Relaxed structures: R-3 MgTiO3(0001) on P63/mmc MoS2(0001)

3 cells of MgTiO3(0001) on 7 of MoS2(0001), with [10-10] along [5-4-10]; the film is strained by −3.9% and −3.9% in the plane and +3.0% along its normal. The learned potential PET-MAD placed the film on the substrate, for up to three pairs of terminations. DFT then relaxed up to 6 Å on each side of the interface, with the rest of the substrate held and the rest of the film rigid, and the same atoms of each slab alone.

The interface (24 Mg, 28 Mo, 72 O, 56 S and 24 Ti atoms), relaxed in r2SCAN+rVV10:
204
Lattice="-1.5874 8.2483 0 -6.3495 -5.4989 0 0 0 56" pbc="T T F"
S -6.351 -1.832 7.122
S -3.176 -1.832 7.122
S -4.763 0.918 7.122
S -1.589 0.918 7.122
S -6.351 3.667 7.122
S -3.176 3.667 7.122
S -1.589 6.417 7.122
Mo -6.352 -3.666 8.677
Mo -4.764 -0.916 8.677
Mo -1.59 -0.916 8.677
Mo -6.352 1.833 8.677
Mo -3.177 1.833 8.677
Mo -4.764 4.583 8.677
Mo -1.59 4.583 8.677
S -6.352 -1.831 10.233
S -3.177 -1.831 10.233
S -4.764 0.918 10.233
S -1.589 0.918 10.233
S -6.352 3.668 10.233
S -3.177 3.668 10.233
S -1.589 6.417 10.233
S -6.349 -3.666 13.283
S -4.762 -0.916 13.283
S -1.587 -0.916 13.283
S -6.349 1.833 13.283
S -3.175 1.833 13.283
S -4.762 4.582 13.283
S -1.587 4.582 13.283
Mo -6.349 -1.833 14.839
Mo -3.175 -1.833 14.839
Mo -4.762 0.916 14.839
Mo -1.587 0.916 14.839
Mo -6.349 3.666 14.839
Mo -3.175 3.666 14.839
Mo -1.587 6.415 14.839
S -6.349 -3.666 16.394
S -4.762 -0.916 16.394
S -1.587 -0.916 16.394
S -6.349 1.833 16.394
S -3.175 1.833 16.394
S -4.762 4.582 16.394
S -1.587 4.582 16.394
S -6.349 -1.833 19.484
S -3.175 -1.833 19.484
S -4.762 0.916 19.484
S -1.587 0.916 19.484
S -6.349 3.666 19.484
S -3.175 3.666 19.484
S -1.587 6.415 19.484
Mo -6.349 -3.666 21.04
Mo -4.762 -0.916 21.04
Mo -1.587 -0.916 21.04
Mo -6.349 1.833 21.04
Mo -3.175 1.833 21.04
Mo -4.762 4.582 21.04
Mo -1.587 4.582 21.04
S -6.349 -1.833 22.596
S -3.175 -1.833 22.596
S -4.762 0.916 22.596
S -1.587 0.916 22.596
S -6.349 3.666 22.596
S -3.175 3.666 22.596
S -1.587 6.415 22.596
S -6.332 -3.642 25.679
S -4.736 -0.89 25.693
S -1.572 -0.895 25.702
S -6.333 1.85 25.689
S -3.159 1.863 25.694
S -4.737 4.607 25.705
S -1.57 4.608 25.701
Mo -6.321 -1.814 27.239
Mo -1.567 0.949 27.24
Mo -6.342 3.682 27.237
Mo -3.165 -1.804 27.262
Mo -4.744 0.941 27.252
Mo -3.149 3.679 27.263
Mo -1.562 6.445 27.258
S -6.326 -3.641 28.807
S -4.752 -0.885 28.816
S -1.574 -0.88 28.802
S -3.153 1.846 28.817
S -6.327 1.865 28.813
S -4.756 4.592 28.793
S -1.546 4.606 28.801
Mg -6.714 -0.734 31.346
Mg -1.912 0.192 31.344
Mg -5.111 3.908 31.361
O -5.55 -2.109 31.825
O -3.686 -0.066 31.85
O -1.304 1.889 31.827
O -6.884 3.575 31.828
O -6.058 0.933 31.861
O -4 2.498 31.861
O -2.128 4.507 31.879
O -4.454 5.571 31.867
O -2.378 7.052 31.871
Ti -4.049 -1.615 32.74
Ti -7.214 2.032 32.744
Ti -2.471 2.95 32.744
Ti -6.165 -3.462 33.205
Ti -4.578 1.123 33.219
Ti -2.99 5.707 33.247
O -4.601 -3.035 34.115
O -2.561 -1.395 34.14
O -4.992 -0.449 34.127
O -0.227 0.473 34.119
O -3.01 1.549 34.128
O -5.73 2.266 34.129
O -0.965 3.179 34.117
O -3.405 4.132 34.143
O -1.421 6.136 34.145
Mg -6.693 -0.713 35.125
Mg -1.929 0.21 35.126
Mg -5.11 3.874 35.126
Mg -4.048 -1.625 35.615
Mg -7.223 2.039 35.616
Mg -2.462 2.957 35.616
O -5.767 -1.883 36.598
O -3.41 -0.008 36.597
O -6.141 0.681 36.598
O -1.379 1.597 36.598
O -4.18 2.7 36.598
O -6.585 3.658 36.597
O -1.823 4.575 36.597
O -4.554 5.263 36.598
O -2.592 7.282 36.598
Ti -6.165 -3.459 37.45
Ti -4.577 1.124 37.45
Ti -2.99 5.706 37.45
Ti -6.693 -0.709 38.034
Ti -1.931 0.207 38.034
Ti -5.106 3.873 38.034
O -4.686 -3.244 38.887
O -2.329 -1.369 38.887
O -5.13 -0.264 38.887
O -0.368 0.652 38.887
O -3.099 1.338 38.887
O -5.504 2.297 38.887
O -0.742 3.214 38.887
O -3.543 4.318 38.887
O -1.511 5.921 38.887
Mg -4.048 -1.626 39.86
Mg -7.223 2.04 39.86
Mg -2.461 2.956 39.86
Mg -6.164 -3.458 40.363
Mg -4.577 1.124 40.363
Mg -2.99 5.706 40.363
O -5.527 -1.841 41.335
O -3.495 -0.236 41.336
O -6.296 0.867 41.336
O -1.534 1.783 41.336
O -3.94 2.742 41.335
O -6.67 3.43 41.336
O -1.908 4.347 41.336
O -4.709 5.449 41.336
O -2.352 7.324 41.335
Ti -6.694 -0.709 42.189
Ti -1.931 0.207 42.189
Ti -5.106 3.873 42.189
Ti -4.048 -1.626 42.773
Ti -7.222 2.04 42.773
Ti -2.46 2.957 42.773
O -4.446 -3.201 43.625
O -2.485 -1.181 43.626
O -5.215 -0.495 43.626
O -0.453 0.422 43.626
O -2.858 1.381 43.625
O -5.659 2.485 43.626
O -0.897 3.402 43.626
O -3.628 4.088 43.626
O -1.271 5.963 43.625
Mg -6.165 -3.459 44.616
Mg -4.578 1.123 44.616
Mg -2.991 5.706 44.616
Mg -6.694 -0.709 45.093
Mg -1.932 0.208 45.093
Mg -5.107 3.873 45.093
O -5.616 -2.053 46.095
O -3.634 -0.055 46.093
O -6.069 0.897 46.094
O -1.307 1.813 46.094
O -4.028 2.53 46.095
O -6.809 3.611 46.093
O -2.047 4.527 46.093
O -4.482 5.48 46.094
O -2.441 7.112 46.095
Ti -4.048 -1.625 46.995
Ti -7.222 2.041 46.995
Ti -2.46 2.958 46.995
Ti -6.163 -3.458 47.477
Ti -4.576 1.124 47.477
Ti -2.988 5.707 47.477
O -4.649 -2.982 48.371
O -2.572 -1.469 48.37
O -4.922 -0.425 48.369
O -0.159 0.492 48.369
O -3.062 1.6 48.371
O -5.746 2.196 48.37
O -0.984 3.113 48.37
O -3.334 4.158 48.369
O -1.475 6.183 48.371
Mg -6.692 -0.71 48.861
Mg -1.93 0.207 48.861
Mg -5.105 3.873 48.861

The strained slab of R-3 MgTiO3(0001) alone (24 Mg, 72 O and 24 Ti atoms), relaxed in r2SCAN+rVV10:
120
Lattice="-1.5874 8.2483 0 -6.3495 -5.4989 0 0 0 30.72" pbc="T T F"
Mg -6.688 -0.699 6.644
Mg -1.925 0.218 6.644
Mg -5.1 3.884 6.645
O -5.552 -2.094 7.096
O -3.701 -0.067 7.096
O -6.046 0.982 7.097
O -1.284 1.898 7.096
O -3.965 2.488 7.097
O -6.876 3.598 7.096
O -2.114 4.515 7.096
O -4.459 5.565 7.097
O -2.378 7.07 7.096
Ti -4.042 -1.614 7.989
Ti -7.217 2.05 7.989
Ti -2.454 2.967 7.989
Ti -6.157 -3.448 8.472
Ti -4.571 1.135 8.472
Ti -2.984 5.716 8.472
O -4.589 -3.023 9.375
O -2.549 -1.386 9.375
O -4.987 -0.437 9.375
O -0.225 0.48 9.375
O -3.002 1.56 9.375
O -5.724 2.28 9.375
O -0.961 3.197 9.374
O -3.399 4.146 9.376
O -1.415 6.142 9.375
Mg -6.688 -0.699 10.377
Mg -1.925 0.218 10.377
Mg -5.1 3.884 10.378
Mg -4.042 -1.615 10.863
Mg -7.217 2.051 10.863
Mg -2.455 2.967 10.863
O -5.761 -1.872 11.846
O -3.405 0.003 11.845
O -6.135 0.691 11.846
O -1.373 1.607 11.846
O -4.174 2.71 11.846
O -6.58 3.668 11.845
O -1.817 4.585 11.845
O -4.548 5.273 11.846
O -2.587 7.292 11.846
Ti -6.159 -3.449 12.699
Ti -4.571 1.134 12.699
Ti -2.984 5.716 12.699
Ti -6.688 -0.699 13.283
Ti -1.925 0.218 13.283
Ti -5.1 3.883 13.283
O -4.68 -3.234 14.136
O -2.323 -1.358 14.136
O -5.124 -0.254 14.136
O -0.362 0.663 14.136
O -3.093 1.349 14.136
O -5.498 2.308 14.136
O -0.736 3.224 14.136
O -3.537 4.329 14.136
O -1.505 5.931 14.136
Mg -4.042 -1.616 15.108
Mg -7.217 2.05 15.108
Mg -2.455 2.967 15.108
Mg -6.159 -3.448 15.612
Mg -4.571 1.134 15.612
Mg -2.984 5.717 15.612
O -5.521 -1.83 16.584
O -3.49 -0.226 16.585
O -6.29 0.877 16.585
O -1.528 1.794 16.585
O -3.934 2.752 16.584
O -6.664 3.44 16.585
O -1.902 4.357 16.585
O -4.703 5.459 16.585
O -2.346 7.334 16.584
Ti -6.688 -0.699 17.437
Ti -1.926 0.217 17.437
Ti -5.1 3.883 17.437
Ti -4.042 -1.615 18.021
Ti -7.217 2.05 18.021
Ti -2.455 2.967 18.021
O -4.44 -3.191 18.874
O -2.479 -1.17 18.875
O -5.209 -0.484 18.874
O -0.447 0.432 18.874
O -2.852 1.391 18.874
O -5.654 2.496 18.875
O -0.892 3.412 18.875
O -3.622 4.098 18.874
O -1.265 5.974 18.874
Mg -6.16 -3.449 19.865
Mg -4.572 1.134 19.865
Mg -2.985 5.716 19.865
Mg -6.689 -0.699 20.342
Mg -1.926 0.218 20.342
Mg -5.101 3.884 20.342
O -5.61 -2.042 21.343
O -3.629 -0.045 21.342
O -6.063 0.907 21.343
O -1.301 1.824 21.343
O -4.022 2.54 21.343
O -6.803 3.621 21.342
O -2.041 4.538 21.342
O -4.476 5.49 21.343
O -2.435 7.122 21.343
Ti -4.042 -1.615 22.244
Ti -7.217 2.051 22.244
Ti -2.454 2.968 22.244
Ti -6.157 -3.448 22.726
Ti -4.57 1.135 22.726
Ti -2.982 5.717 22.726
O -4.644 -2.972 23.62
O -2.566 -1.459 23.618
O -4.916 -0.415 23.618
O -0.154 0.502 23.618
O -3.056 1.61 23.62
O -5.741 2.207 23.618
O -0.979 3.123 23.618
O -3.328 4.168 23.618
O -1.469 6.193 23.62
Mg -6.687 -0.699 24.11
Mg -1.925 0.217 24.11
Mg -5.099 3.883 24.11
